Relaxed structures from a DFT study of gaseous BMe2(OiPr); name: isopropoxydimethylborane

They can include metastable forms and fragments. An ion may have rearranged or come apart. Learned potentials proposed many of the starting structures.

The neutral form of BMe2(OiPr) (1 B, 5 C, 13 H and 1 O atoms, singlet), relaxed in ωB97X-D3(BJ):
20
pbc="F F F"
B 0.289 -0.29 1.235
C 1.425 -0.725 2.24
H 1.374 -0.128 3.168
H 1.267 -1.772 2.554
H 2.438 -0.638 1.82
C -1.235 -0.25 1.677
H -1.589 0.795 1.73
H -1.902 -0.766 0.968
H -1.389 -0.694 2.672
C 0.479 1.555 -1.866
C -0.205 0.458 -1.063
C -0.556 -0.758 -1.912
O 0.692 0.059 -0.02
H -0.178 1.911 -2.675
H 0.731 2.408 -1.219
H 1.411 1.174 -2.313
H -1.127 0.865 -0.613
H 0.358 -1.19 -2.348
H -1.237 -0.478 -2.731
H -1.047 -1.533 -1.303

The cation of BMe2(OiPr) (1 B, 5 C, 13 H and 1 O atoms, charge +1, doublet), relaxed in ωB97X-D3(BJ):
20
pbc="F F F"
B 0.775 0.99 0.265
C 1.144 2.42 0.856
H 1.713 3.01 0.123
H 1.737 2.308 1.774
H 0.17 2.892 1.072
C 2.261 0.187 -0.167
H 2.101 0.058 -1.249
H 2.171 -0.737 0.425
H 3.132 0.797 0.085
C -1.186 -1.757 0.808
C -0.853 -0.922 -0.411
C -2.024 -0.628 -1.325
O -0.328 0.382 0.065
H -1.544 -2.742 0.476
H -0.305 -1.913 1.448
H -1.982 -1.281 1.399
H -0.015 -1.36 -0.978
H -1.726 0.015 -2.165
H -2.401 -1.577 -1.734
H -2.838 -0.142 -0.767
